Relaxed structures from a DFT study of the reaction N-GaMe2* + H → N-GaMe* + CH4 (ligand's removal by a hydrogen atom; following N-H* + GaMe3 → N-GaMe2* + CH4; the grafted Ga is bonded to one N and one NH2 of the surface) on GaN(10-10), with one NH2 on each top Ga and one H on each top N

They can include metastable forms and reference structures, such as a clean host or a free molecule. Learned potentials proposed many of the starting structures, and made any amorphous part.

A slab (C2Ga49H42N60, net moment 1 μB), relaxed in r2SCAN+rVV10 with the first 72 atoms held:
153
Lattice="10.8451 0 0 -4.9375 9.0948 0 0 0 30" pbc="T T F"
H 2.153 0.94 6
H 4.947 2.454 6.001
H 7.739 3.969 6
H -0.313 5.485 6.001
H 2.476 7.003 6
H 5.271 8.517 6.001
H 4.32 0.944 6.148
H 7.113 2.458 6.148
H -0.94 3.975 6.149
H 1.854 5.49 6.149
H 4.644 7.007 6.148
H -3.407 8.523 6.148
N 1.445 0.383 6.471
N 4.237 1.899 6.471
N 7.03 3.414 6.471
N -1.023 4.93 6.472
N 1.769 6.446 6.472
N 4.561 7.962 6.471
H 8.385 1.216 7.479
H 0.332 2.733 7.479
H 3.125 4.248 7.479
H 5.918 5.764 7.479
H -2.135 7.279 7.479
H 0.656 8.796 7.479
Ga 1.394 0.711 8.309
Ga 4.186 2.227 8.309
Ga 6.979 3.743 8.309
Ga -1.074 5.258 8.309
Ga 1.718 6.775 8.31
Ga 4.51 8.29 8.309
N 8.537 0.934 8.448
N 0.484 2.45 8.448
N 3.276 3.966 8.448
N 6.068 5.481 8.448
N -1.985 6.997 8.448
N 0.807 8.513 8.448
Ga 6.809 0.778 9.312
N 3.084 0.95 9.274
Ga -1.244 2.294 9.312
N 5.876 2.466 9.274
Ga 1.548 3.81 9.312
N 8.668 3.982 9.274
Ga 4.341 5.326 9.312
N 0.615 5.498 9.275
Ga -3.712 6.841 9.312
N 3.407 7.013 9.274
Ga -0.92 8.357 9.312
N 6.199 8.529 9.274
N 7.122 0.198 11.127
Ga 2.79 1.514 11.105
N -0.93 1.714 11.127
Ga 5.582 3.03 11.106
N 1.862 3.23 11.127
Ga 8.374 4.546 11.106
N 4.654 4.745 11.127
Ga 0.321 6.062 11.106
N -3.399 6.261 11.127
Ga 3.113 7.577 11.106
N -0.607 7.777 11.128
Ga 5.905 9.093 11.105
Ga 5.421 0.001 12.048
N 1.697 0.198 12.031
Ga 8.213 1.517 12.047
N 4.489 1.714 12.031
Ga 0.16 3.033 12.048
N 7.282 3.229 12.032
Ga 2.952 4.549 12.048
N -0.771 4.745 12.031
Ga 5.745 6.064 12.048
N 2.021 6.261 12.031
Ga -2.309 7.58 12.048
N 4.813 7.777 12.031
Ga 1.386 0.756 13.862
N 8.517 0.955 13.878
Ga 4.187 2.272 13.864
N 0.463 2.47 13.874
Ga 6.985 3.795 13.861
N 3.258 3.985 13.875
Ga -1.076 5.308 13.863
N 6.052 5.504 13.874
Ga 1.715 6.823 13.865
N -2.004 7.02 13.877
Ga 4.509 8.339 13.864
N 0.788 8.536 13.881
Ga 6.822 0.752 14.81
N 3.09 0.95 14.776
Ga -1.235 2.273 14.802
N 5.894 2.469 14.775
Ga 1.553 3.79 14.789
N -2.163 3.987 14.785
Ga 4.351 5.308 14.788
N 0.625 5.503 14.785
Ga -3.704 6.822 14.801
N 3.418 7.018 14.785
Ga -0.911 8.333 14.808
N 6.207 8.534 14.79
Ga 10.827 0.013 16.614
N 7.135 0.184 16.643
Ga 2.75 1.529 16.6
N -0.931 1.715 16.627
Ga 5.593 3.07 16.597
N 1.849 3.231 16.616
Ga -2.473 4.567 16.605
N 4.658 4.753 16.617
Ga 0.305 6.071 16.609
N -3.399 6.261 16.622
Ga 3.118 7.583 16.61
N -0.605 7.77 16.634
N 4.531 1.641 17.302
N 1.707 0.167 17.48
N 7.305 3.202 17.476
Ga 2.975 4.508 17.534
N -0.756 4.714 17.491
N 2.035 6.217 17.464
N 4.833 7.741 17.492
Ga 8.235 1.482 17.601
Ga 0.169 2.996 17.601
Ga 5.776 6.033 17.598
Ga -2.29 7.543 17.603
Ga 0.508 9.056 17.605
H 1.556 0.533 18.425
H 7.076 3.542 18.416
H -0.987 5.087 18.422
H 1.929 6.489 18.444
H 4.65 8.09 18.439
N 8.648 0.925 19.349
N 0.61 2.38 19.325
N 6.091 5.319 19.309
N -1.964 6.893 19.33
N 3.259 4.015 19.375
N 0.606 8.595 19.417
H 4.25 3.82 19.515
H -0.036 1.65 19.617
H 2.732 3.163 19.579
H 7.049 5.486 19.607
H 7.916 0.346 19.747
H -1.107 7.333 19.674
H 1.422 8.08 19.734
H 8.759 1.701 19.994
H 0.556 3.103 20.036
H 5.494 5.712 20.031
H 3.232 6.77 20.027
H -2.689 7.133 19.999
H 5.417 0.278 20.054
H 0.247 5.349 20.238
Ga 2.816 5.438 20.829
C 0.862 5.327 21.141
H 0.601 4.432 21.714
H 0.545 6.185 21.74
H 5.039 4.802 22.042
C 3.995 4.942 22.333
H 3.651 4.007 22.784
H 3.971 5.707 23.113

A slab (C2Ga49H42N60, net moment 1 μB), relaxed in r2SCAN+rVV10 with the first 72 atoms held:
153
Lattice="10.8451 0 0 -4.9375 9.0948 0 0 0 30" pbc="T T F"
H 2.153 0.94 6
H 4.947 2.454 6.001
H 7.739 3.969 6
H -0.313 5.485 6.001
H 2.476 7.003 6
H 5.271 8.517 6.001
H 4.32 0.944 6.148
H 7.113 2.458 6.148
H -0.94 3.975 6.149
H 1.854 5.49 6.149
H 4.644 7.007 6.148
H -3.407 8.523 6.148
N 1.445 0.383 6.471
N 4.237 1.899 6.471
N 7.03 3.414 6.471
N -1.023 4.93 6.472
N 1.769 6.446 6.472
N 4.561 7.962 6.471
H 8.385 1.216 7.479
H 0.332 2.733 7.479
H 3.125 4.248 7.479
H 5.918 5.764 7.479
H -2.135 7.279 7.479
H 0.656 8.796 7.479
Ga 1.394 0.711 8.309
Ga 4.186 2.227 8.309
Ga 6.979 3.743 8.309
Ga -1.074 5.258 8.309
Ga 1.718 6.775 8.31
Ga 4.51 8.29 8.309
N 8.537 0.934 8.448
N 0.484 2.45 8.448
N 3.276 3.966 8.448
N 6.068 5.481 8.448
N -1.985 6.997 8.448
N 0.807 8.513 8.448
Ga 6.809 0.778 9.312
N 3.084 0.95 9.274
Ga -1.244 2.294 9.312
N 5.876 2.466 9.274
Ga 1.548 3.81 9.312
N 8.668 3.982 9.274
Ga 4.341 5.326 9.312
N 0.615 5.498 9.275
Ga -3.712 6.841 9.312
N 3.407 7.013 9.274
Ga -0.92 8.357 9.312
N 6.199 8.529 9.274
N 7.122 0.198 11.127
Ga 2.79 1.514 11.105
N -0.93 1.714 11.127
Ga 5.582 3.03 11.106
N 1.862 3.23 11.127
Ga 8.374 4.546 11.106
N 4.654 4.745 11.127
Ga 0.321 6.062 11.106
N -3.399 6.261 11.127
Ga 3.113 7.577 11.106
N -0.607 7.777 11.128
Ga 5.905 9.093 11.105
Ga 5.421 0.001 12.048
N 1.697 0.198 12.031
Ga 8.213 1.517 12.047
N 4.489 1.714 12.031
Ga 0.16 3.033 12.048
N 7.282 3.229 12.032
Ga 2.952 4.549 12.048
N -0.771 4.745 12.031
Ga 5.745 6.064 12.048
N 2.021 6.261 12.031
Ga -2.309 7.58 12.048
N 4.813 7.777 12.031
Ga 1.383 0.756 13.86
N 8.518 0.955 13.878
Ga 4.187 2.271 13.865
N 0.462 2.471 13.875
Ga 6.986 3.795 13.859
N 3.258 3.985 13.876
Ga -1.074 5.307 13.864
N 6.052 5.504 13.874
Ga 1.716 6.824 13.866
N -2.003 7.019 13.875
Ga 4.509 8.337 13.865
N 0.788 8.537 13.881
Ga 6.824 0.753 14.809
N 3.086 0.95 14.774
Ga 9.61 2.271 14.805
N 5.898 2.471 14.772
Ga 1.553 3.792 14.791
N -2.163 3.986 14.784
Ga 4.351 5.308 14.789
N 0.625 5.504 14.787
Ga -3.702 6.822 14.8
N 3.418 7.017 14.787
Ga -0.914 8.334 14.804
N 6.207 8.533 14.79
Ga 10.83 0.014 16.613
N 7.138 0.18 16.641
Ga 2.74 1.535 16.597
N 9.91 1.711 16.631
Ga 5.598 3.077 16.594
N 1.845 3.239 16.62
Ga -2.473 4.562 16.605
N 4.66 4.758 16.618
Ga 0.313 6.069 16.613
N -3.391 6.261 16.62
Ga 3.115 7.576 16.615
N -0.606 7.762 16.63
N 4.523 1.651 17.254
N 1.708 0.165 17.488
N 7.311 3.194 17.486
Ga 2.977 4.511 17.547
N -0.757 4.713 17.488
N 2.036 6.219 17.484
N 4.839 7.737 17.486
Ga 8.23 1.473 17.609
Ga 0.169 2.993 17.605
Ga 5.784 6.026 17.595
Ga -2.285 7.547 17.595
Ga 0.493 9.077 17.559
H 1.54 0.548 18.425
H 7.072 3.56 18.416
H -0.987 5.052 18.428
H 1.887 6.549 18.444
H 4.681 8.037 18.45
N 0.59 2.364 19.326
N 6.156 5.316 19.294
N -1.978 6.901 19.333
N 8.64 0.951 19.371
N 3.309 3.994 19.371
N 0.678 8.669 19.38
H 4.298 3.771 19.479
H -0.161 1.74 19.627
H 2.778 3.15 19.593
H 7.106 5.557 19.573
H 8.308 0.043 19.681
H -1.025 7.029 19.659
H 6.335 0.139 19.82
H -0.175 8.846 19.903
H 0.629 3.103 20.022
H 5.542 5.663 20.024
H 3.49 6.735 20.035
H 8.383 1.619 20.09
H 0.437 5.383 20.079
H -2.581 7.286 20.052
Ga 2.939 5.447 20.819
C 0.969 5.434 21.033
H 0.642 6.353 21.524
H 0.633 4.597 21.652
H 5.078 4.647 22.069
C 4.041 4.849 22.346
H 3.628 3.932 22.775
H 4.054 5.6 23.139

A slab (CGa49H38N60, net moment 1 μB), relaxed in r2SCAN+rVV10 with the first 72 atoms held:
148
Lattice="10.8451 0 0 -4.9375 9.0948 0 0 0 30" pbc="T T F"
H 2.153 0.94 6
H 4.947 2.454 6.001
H 7.739 3.969 6
H -0.313 5.485 6.001
H 2.476 7.003 6
H 5.271 8.517 6.001
H 4.32 0.944 6.148
H 7.113 2.458 6.148
H -0.94 3.975 6.149
H 1.854 5.49 6.149
H 4.644 7.007 6.148
H -3.407 8.523 6.148
N 1.445 0.383 6.471
N 4.237 1.899 6.471
N 7.03 3.414 6.471
N -1.023 4.93 6.472
N 1.769 6.446 6.472
N 4.561 7.962 6.471
H 8.385 1.216 7.479
H 0.332 2.733 7.479
H 3.125 4.248 7.479
H 5.918 5.764 7.479
H -2.135 7.279 7.479
H 0.656 8.796 7.479
Ga 1.394 0.711 8.309
Ga 4.186 2.227 8.309
Ga 6.979 3.743 8.309
Ga -1.074 5.258 8.309
Ga 1.718 6.775 8.31
Ga 4.51 8.29 8.309
N 8.537 0.934 8.448
N 0.484 2.45 8.448
N 3.276 3.966 8.448
N 6.068 5.481 8.448
N -1.985 6.997 8.448
N 0.807 8.513 8.448
Ga 6.809 0.778 9.312
N 3.084 0.95 9.274
Ga -1.244 2.294 9.312
N 5.876 2.466 9.274
Ga 1.548 3.81 9.312
N 8.668 3.982 9.274
Ga 4.341 5.326 9.312
N 0.615 5.498 9.275
Ga -3.712 6.841 9.312
N 3.407 7.013 9.274
Ga -0.92 8.357 9.312
N 6.199 8.529 9.274
N 7.122 0.198 11.127
Ga 2.79 1.514 11.105
N -0.93 1.714 11.127
Ga 5.582 3.03 11.106
N 1.862 3.23 11.127
Ga 8.374 4.546 11.106
N 4.654 4.745 11.127
Ga 0.321 6.062 11.106
N -3.399 6.261 11.127
Ga 3.113 7.577 11.106
N -0.607 7.777 11.128
Ga 5.905 9.093 11.105
Ga 5.421 0.001 12.048
N 1.697 0.198 12.031
Ga 8.213 1.517 12.047
N 4.489 1.714 12.031
Ga 0.16 3.033 12.048
N 7.282 3.229 12.032
Ga 2.952 4.549 12.048
N -0.771 4.745 12.031
Ga 5.745 6.064 12.048
N 2.021 6.261 12.031
Ga -2.309 7.58 12.048
N 4.813 7.777 12.031
Ga 1.39 0.753 13.853
N 8.514 0.962 13.899
Ga 4.192 2.277 13.859
N 0.466 2.469 13.884
Ga 6.971 3.777 13.878
N 3.269 3.993 13.874
Ga -1.082 5.301 13.861
N 6.059 5.499 13.876
Ga 1.715 6.827 13.858
N -1.999 7.017 13.881
Ga 4.5 8.339 13.856
N 0.796 8.542 13.886
Ga 6.807 0.771 14.819
N 3.098 0.946 14.767
Ga -1.229 2.275 14.808
N 5.863 2.473 14.844
Ga 1.561 3.804 14.76
N 8.678 3.978 14.807
Ga 4.363 5.314 14.782
N 0.619 5.506 14.788
Ga -3.697 6.815 14.79
N 3.412 7.023 14.797
Ga -0.902 8.332 14.796
N 6.206 8.526 14.778
Ga 2.795 1.513 16.561
N 1.908 3.253 16.59
Ga 8.37 4.542 16.624
N 4.679 4.767 16.623
Ga 0.297 6.085 16.6
N -3.386 6.246 16.626
Ga 3.08 7.631 16.598
N -0.596 7.795 16.641
Ga 5.884 9.093 16.581
N 7.099 0.238 16.675
N -0.899 1.723 16.677
Ga 5.512 3.015 16.687
N 1.707 0.131 17.437
N 7.268 3.206 17.522
Ga 2.978 4.604 17.471
N -0.729 4.683 17.53
N 2.016 6.261 17.48
N 4.804 7.761 17.486
Ga 5.398 0.02 17.649
Ga 8.24 1.504 17.609
Ga 0.261 3.001 17.551
Ga 5.777 6.069 17.568
Ga -2.271 7.52 17.569
N 4.367 1.722 17.687
H 1.55 0.4 18.404
H 1.79 6.596 18.423
H 4.622 8.135 18.425
H 7.119 3.508 18.486
H -0.956 5.064 18.458
Ga 3.397 2.204 19.34
N 1.189 2.433 19.265
N 3.472 4.152 19.322
N -1.904 6.892 19.315
N 0.93 8.376 19.339
N 8.655 0.97 19.387
N 5.984 5.566 19.397
H 4.435 4.524 19.48
H 1.917 8.523 19.538
H 6.965 5.43 19.632
H -0.982 7.188 19.63
H 0.734 1.625 19.695
H 9.401 1.547 19.769
H 7.876 1.104 20.027
H 1.05 3.167 19.965
H 2.873 4.578 20.026
H 5.663 6.303 20.021
H -2.571 7.156 20.032
H 0.431 8.766 20.13
H 3.386 0.246 21.007
C 3.651 1.303 21.059
H 4.688 1.39 21.392
H 3.012 1.779 21.808

A slab (CGa49H38N60, net moment 1 μB), relaxed in r2SCAN+rVV10 with the first 72 atoms held:
148
Lattice="10.8451 0 0 -4.9375 9.0948 0 0 0 30" pbc="T T F"
H 2.153 0.94 6
H 4.947 2.454 6.001
H 7.739 3.969 6
H -0.313 5.485 6.001
H 2.476 7.003 6
H 5.271 8.517 6.001
H 4.32 0.944 6.148
H 7.113 2.458 6.148
H -0.94 3.975 6.149
H 1.854 5.49 6.149
H 4.644 7.007 6.148
H -3.407 8.523 6.148
N 1.445 0.383 6.471
N 4.237 1.899 6.471
N 7.03 3.414 6.471
N -1.023 4.93 6.472
N 1.769 6.446 6.472
N 4.561 7.962 6.471
H 8.385 1.216 7.479
H 0.332 2.733 7.479
H 3.125 4.248 7.479
H 5.918 5.764 7.479
H -2.135 7.279 7.479
H 0.656 8.796 7.479
Ga 1.394 0.711 8.309
Ga 4.186 2.227 8.309
Ga 6.979 3.743 8.309
Ga -1.074 5.258 8.309
Ga 1.718 6.775 8.31
Ga 4.51 8.29 8.309
N 8.537 0.934 8.448
N 0.484 2.45 8.448
N 3.276 3.966 8.448
N 6.068 5.481 8.448
N -1.985 6.997 8.448
N 0.807 8.513 8.448
Ga 6.809 0.778 9.312
N 3.084 0.95 9.274
Ga -1.244 2.294 9.312
N 5.876 2.466 9.274
Ga 1.548 3.81 9.312
N 8.668 3.982 9.274
Ga 4.341 5.326 9.312
N 0.615 5.498 9.275
Ga -3.712 6.841 9.312
N 3.407 7.013 9.274
Ga -0.92 8.357 9.312
N 6.199 8.529 9.274
N 7.122 0.198 11.127
Ga 2.79 1.514 11.105
N -0.93 1.714 11.127
Ga 5.582 3.03 11.106
N 1.862 3.23 11.127
Ga 8.374 4.546 11.106
N 4.654 4.745 11.127
Ga 0.321 6.062 11.106
N -3.399 6.261 11.127
Ga 3.113 7.577 11.106
N -0.607 7.777 11.128
Ga 5.905 9.093 11.105
Ga 5.421 0.001 12.048
N 1.697 0.198 12.031
Ga 8.213 1.517 12.047
N 4.489 1.714 12.031
Ga 0.16 3.033 12.048
N 7.282 3.229 12.032
Ga 2.952 4.549 12.048
N -0.771 4.745 12.031
Ga 5.745 6.064 12.048
N 2.021 6.261 12.031
Ga -2.309 7.58 12.048
N 4.813 7.777 12.031
Ga 1.391 0.752 13.852
N 8.514 0.962 13.896
Ga 4.193 2.278 13.859
N 0.466 2.468 13.88
Ga 6.971 3.777 13.879
N 3.267 3.993 13.874
Ga -1.082 5.302 13.861
N 6.058 5.498 13.878
Ga 1.717 6.827 13.858
N -2.001 7.017 13.885
Ga 4.501 8.339 13.854
N 0.795 8.541 13.886
Ga 6.807 0.772 14.818
N 3.101 0.947 14.766
Ga -1.23 2.276 14.804
N 5.864 2.475 14.846
Ga 1.558 3.802 14.757
N 8.678 3.98 14.81
Ga 4.362 5.312 14.784
N 0.619 5.507 14.791
Ga -3.699 6.811 14.795
N 3.415 7.023 14.794
Ga -0.902 8.333 14.796
N 6.207 8.524 14.775
Ga 10.817 0.004 16.576
Ga 2.798 1.52 16.558
N 1.899 3.252 16.584
Ga 8.375 4.533 16.63
N 4.676 4.759 16.627
Ga 0.296 6.083 16.603
N 7.453 6.233 16.641
Ga 3.08 7.635 16.594
N -0.602 7.79 16.645
N 7.09 0.237 16.669
N -0.905 1.727 16.662
Ga 5.513 3.008 16.693
N 1.707 0.142 17.418
N 7.279 3.191 17.53
Ga 2.963 4.602 17.461
N -0.728 4.683 17.542
N 2.017 6.268 17.47
N 4.809 7.758 17.482
Ga 8.244 1.478 17.613
Ga 0.257 2.99 17.555
Ga 5.764 6.061 17.574
Ga -2.285 7.528 17.557
Ga 5.389 0.013 17.65
N 4.367 1.725 17.696
H 1.548 0.398 18.388
H 1.874 6.638 18.416
H 4.652 8.15 18.418
H 7.137 3.474 18.5
H -0.922 5.08 18.47
Ga 3.374 2.207 19.347
N 1.154 2.386 19.265
N 3.375 4.155 19.319
N -1.989 6.964 19.342
N 0.923 8.373 19.342
N 8.701 0.889 19.355
N 5.833 5.581 19.426
H 4.307 4.597 19.51
H 0.637 1.586 19.64
H 0.276 7.641 19.625
H 7.989 0.266 19.733
H 6.66 5.092 19.754
H -2.857 6.644 19.762
H -1.657 7.714 19.939
H 8.821 1.637 20.032
H 1.006 3.102 19.982
H 2.722 4.557 19.988
H 5.712 6.382 20.041
H 0.911 9.052 20.096
C 3.758 1.44 21.108
H 3.651 0.358 21.16
H 4.787 1.693 21.384
H 3.089 1.89 21.846

A slab (CGa49H38N60, net moment 1 μB), relaxed in r2SCAN+rVV10 with the first 72 atoms held:
148
Lattice="10.8451 0 0 -4.9375 9.0948 0 0 0 30" pbc="T T F"
H 2.153 0.94 6
H 4.947 2.454 6.001
H 7.739 3.969 6
H -0.313 5.485 6.001
H 2.476 7.003 6
H 5.271 8.517 6.001
H 4.32 0.944 6.148
H 7.113 2.458 6.148
H -0.94 3.975 6.149
H 1.854 5.49 6.149
H 4.644 7.007 6.148
H -3.407 8.523 6.148
N 1.445 0.383 6.471
N 4.237 1.899 6.471
N 7.03 3.414 6.471
N -1.023 4.93 6.472
N 1.769 6.446 6.472
N 4.561 7.962 6.471
H 8.385 1.216 7.479
H 0.332 2.733 7.479
H 3.125 4.248 7.479
H 5.918 5.764 7.479
H -2.135 7.279 7.479
H 0.656 8.796 7.479
Ga 1.394 0.711 8.309
Ga 4.186 2.227 8.309
Ga 6.979 3.743 8.309
Ga -1.074 5.258 8.309
Ga 1.718 6.775 8.31
Ga 4.51 8.29 8.309
N 8.537 0.934 8.448
N 0.484 2.45 8.448
N 3.276 3.966 8.448
N 6.068 5.481 8.448
N -1.985 6.997 8.448
N 0.807 8.513 8.448
Ga 6.809 0.778 9.312
N 3.084 0.95 9.274
Ga -1.244 2.294 9.312
N 5.876 2.466 9.274
Ga 1.548 3.81 9.312
N 8.668 3.982 9.274
Ga 4.341 5.326 9.312
N 0.615 5.498 9.275
Ga -3.712 6.841 9.312
N 3.407 7.013 9.274
Ga -0.92 8.357 9.312
N 6.199 8.529 9.274
N 7.122 0.198 11.127
Ga 2.79 1.514 11.105
N -0.93 1.714 11.127
Ga 5.582 3.03 11.106
N 1.862 3.23 11.127
Ga 8.374 4.546 11.106
N 4.654 4.745 11.127
Ga 0.321 6.062 11.106
N -3.399 6.261 11.127
Ga 3.113 7.577 11.106
N -0.607 7.777 11.128
Ga 5.905 9.093 11.105
Ga 5.421 0.001 12.048
N 1.697 0.198 12.031
Ga 8.213 1.517 12.047
N 4.489 1.714 12.031
Ga 0.16 3.033 12.048
N 7.282 3.229 12.032
Ga 2.952 4.549 12.048
N -0.771 4.745 12.031
Ga 5.745 6.064 12.048
N 2.021 6.261 12.031
Ga -2.309 7.58 12.048
N 4.813 7.777 12.031
Ga 1.391 0.752 13.853
N 8.514 0.962 13.898
Ga 4.192 2.278 13.858
N 0.465 2.468 13.883
Ga 6.971 3.777 13.879
N 3.268 3.994 13.874
Ga -1.082 5.302 13.86
N 6.06 5.5 13.878
Ga 1.716 6.827 13.857
N -2 7.018 13.885
Ga 4.501 8.339 13.855
N 0.796 8.541 13.887
Ga 6.807 0.772 14.818
N 3.099 0.947 14.764
Ga -1.23 2.275 14.807
N 5.864 2.474 14.842
Ga 1.559 3.803 14.758
N 8.679 3.98 14.811
Ga 4.363 5.313 14.783
N 0.618 5.507 14.788
Ga -3.697 6.814 14.795
N 3.414 7.022 14.794
Ga -0.902 8.335 14.796
N 6.206 8.525 14.778
Ga 10.818 0.001 16.579
Ga 2.797 1.518 16.557
N 1.901 3.251 16.584
Ga 8.372 4.539 16.629
N 4.68 4.762 16.625
Ga 0.293 6.083 16.598
N -3.387 6.242 16.641
Ga 3.083 7.633 16.593
N -0.599 7.793 16.645
N 7.099 0.238 16.672
N -0.903 1.725 16.674
Ga 5.51 3.008 16.687
N 1.705 0.144 17.422
N 7.269 3.201 17.52
Ga 2.976 4.588 17.467
N -0.73 4.688 17.54
N 2.022 6.253 17.463
N 4.806 7.76 17.49
Ga 8.241 1.497 17.607
Ga 0.258 2.998 17.555
Ga 5.77 6.065 17.574
Ga -2.279 7.532 17.563
Ga 5.403 0.008 17.652
N 4.371 1.715 17.682
H 1.554 0.404 18.392
H 1.84 6.591 18.41
H 4.618 8.143 18.425
H 7.127 3.48 18.492
H -0.928 5.085 18.467
Ga 3.41 2.181 19.349
N 1.159 2.418 19.258
N 3.433 4.133 19.319
N 8.634 0.955 19.384
N 5.897 5.574 19.416
N -1.942 7.005 19.351
N 0.906 8.54 19.401
H 4.375 4.557 19.495
H 1.901 8.44 19.572
H 0.698 1.606 19.673
H 6.792 5.194 19.71
H 0.45 7.704 19.748
H 9.322 1.571 19.811
H -2.805 6.829 19.857
H -1.461 7.724 19.883
H 7.824 1.003 19.997
H 1.025 3.14 19.97
H 2.804 4.53 20.014
H 5.706 6.354 20.039
H 2.922 0.419 21.134
C 3.576 1.292 21.078
H 4.601 0.961 21.236
H 3.276 1.991 21.864

A slab (C2Ga49H42N60, net moment 1 μB), relaxed in r2SCAN+rVV10 with the first 72 atoms held:
153
Lattice="10.8451 0 0 -4.9375 9.0948 0 0 0 30" pbc="T T F"
H 2.153 0.94 6
H 4.947 2.454 6.001
H 7.739 3.969 6
H -0.313 5.485 6.001
H 2.476 7.003 6
H 5.271 8.517 6.001
H 4.32 0.944 6.148
H 7.113 2.458 6.148
H -0.94 3.975 6.149
H 1.854 5.49 6.149
H 4.644 7.007 6.148
H -3.407 8.523 6.148
N 1.445 0.383 6.471
N 4.237 1.899 6.471
N 7.03 3.414 6.471
N -1.023 4.93 6.472
N 1.769 6.446 6.472
N 4.561 7.962 6.471
H 8.385 1.216 7.479
H 0.332 2.733 7.479
H 3.125 4.248 7.479
H 5.918 5.764 7.479
H -2.135 7.279 7.479
H 0.656 8.796 7.479
Ga 1.394 0.711 8.309
Ga 4.186 2.227 8.309
Ga 6.979 3.743 8.309
Ga -1.074 5.258 8.309
Ga 1.718 6.775 8.31
Ga 4.51 8.29 8.309
N 8.537 0.934 8.448
N 0.484 2.45 8.448
N 3.276 3.966 8.448
N 6.068 5.481 8.448
N -1.985 6.997 8.448
N 0.807 8.513 8.448
Ga 6.809 0.778 9.312
N 3.084 0.95 9.274
Ga -1.244 2.294 9.312
N 5.876 2.466 9.274
Ga 1.548 3.81 9.312
N 8.668 3.982 9.274
Ga 4.341 5.326 9.312
N 0.615 5.498 9.275
Ga -3.712 6.841 9.312
N 3.407 7.013 9.274
Ga -0.92 8.357 9.312
N 6.199 8.529 9.274
N 7.122 0.198 11.127
Ga 2.79 1.514 11.105
N -0.93 1.714 11.127
Ga 5.582 3.03 11.106
N 1.862 3.23 11.127
Ga 8.374 4.546 11.106
N 4.654 4.745 11.127
Ga 0.321 6.062 11.106
N -3.399 6.261 11.127
Ga 3.113 7.577 11.106
N -0.607 7.777 11.128
Ga 5.905 9.093 11.105
Ga 5.421 0.001 12.048
N 1.697 0.198 12.031
Ga 8.213 1.517 12.047
N 4.489 1.714 12.031
Ga 0.16 3.033 12.048
N 7.282 3.229 12.032
Ga 2.952 4.549 12.048
N -0.771 4.745 12.031
Ga 5.745 6.064 12.048
N 2.021 6.261 12.031
Ga -2.309 7.58 12.048
N 4.813 7.777 12.031
Ga 1.385 0.756 13.86
N 8.518 0.957 13.874
Ga 4.186 2.272 13.865
N 0.464 2.472 13.879
Ga 6.984 3.797 13.861
N 3.257 3.985 13.879
Ga -1.073 5.305 13.867
N 6.053 5.506 13.873
Ga 1.715 6.822 13.866
N -2.002 7.018 13.874
Ga 4.506 8.338 13.864
N 0.787 8.535 13.876
Ga 6.819 0.757 14.799
N 3.088 0.948 14.776
Ga 9.608 2.273 14.801
N 5.893 2.474 14.774
Ga 1.556 3.788 14.801
N -2.166 3.987 14.79
Ga 4.352 5.311 14.788
N 0.628 5.499 14.79
Ga -3.7 6.822 14.8
N 3.416 7.018 14.784
Ga -0.91 8.33 14.805
N 6.207 8.531 14.785
Ga 10.834 0.013 16.604
N 7.135 0.196 16.62
Ga 2.751 1.518 16.602
N -0.929 1.712 16.626
Ga 5.587 3.073 16.599
N 1.858 3.226 16.64
Ga -2.474 4.569 16.613
N 4.666 4.764 16.613
Ga 0.319 6.067 16.618
N -3.391 6.267 16.625
Ga 3.107 7.592 16.608
N -0.6 7.764 16.628
N 4.528 1.64 17.289
N 1.707 0.157 17.489
N 7.297 3.203 17.488
Ga 2.985 4.515 17.549
N -0.756 4.709 17.486
N 2.051 6.222 17.483
N 4.827 7.75 17.481
Ga 8.238 1.486 17.589
Ga 0.173 2.997 17.601
Ga 5.78 6.048 17.587
Ga -2.274 7.546 17.607
Ga 0.512 9.066 17.575
H 1.484 0.532 18.42
H 7.086 3.538 18.433
H -0.939 5.047 18.438
H 1.832 6.515 18.443
H 4.61 8.083 18.425
N 8.551 0.844 19.326
N 0.517 2.308 19.325
N 6.092 5.421 19.336
N -1.938 6.895 19.335
N 0.814 8.526 19.338
N 3.4 4.007 19.363
H 3.303 3.003 19.495
H 4.396 4.201 19.52
H 9.522 0.904 19.613
H 7.07 5.563 19.584
H -0.97 7.041 19.619
H 1.76 8.731 19.652
H 1.258 2.835 19.776
H -0.276 2.482 19.937
H 0.966 5.282 20.047
H 5.553 5.912 20.045
H 0.171 8.887 20.032
H 8.005 1.274 20.064
H -2.517 7.296 20.066
H 3.651 7.213 20.275
Ga 2.316 5.02 20.847
C 3.392 6.653 21.179
H 4.313 6.427 21.725
H 2.816 7.34 21.804
H 1.769 2.745 22.015
C 2.229 3.691 22.31
H 3.23 3.471 22.69
H 1.645 4.084 23.147
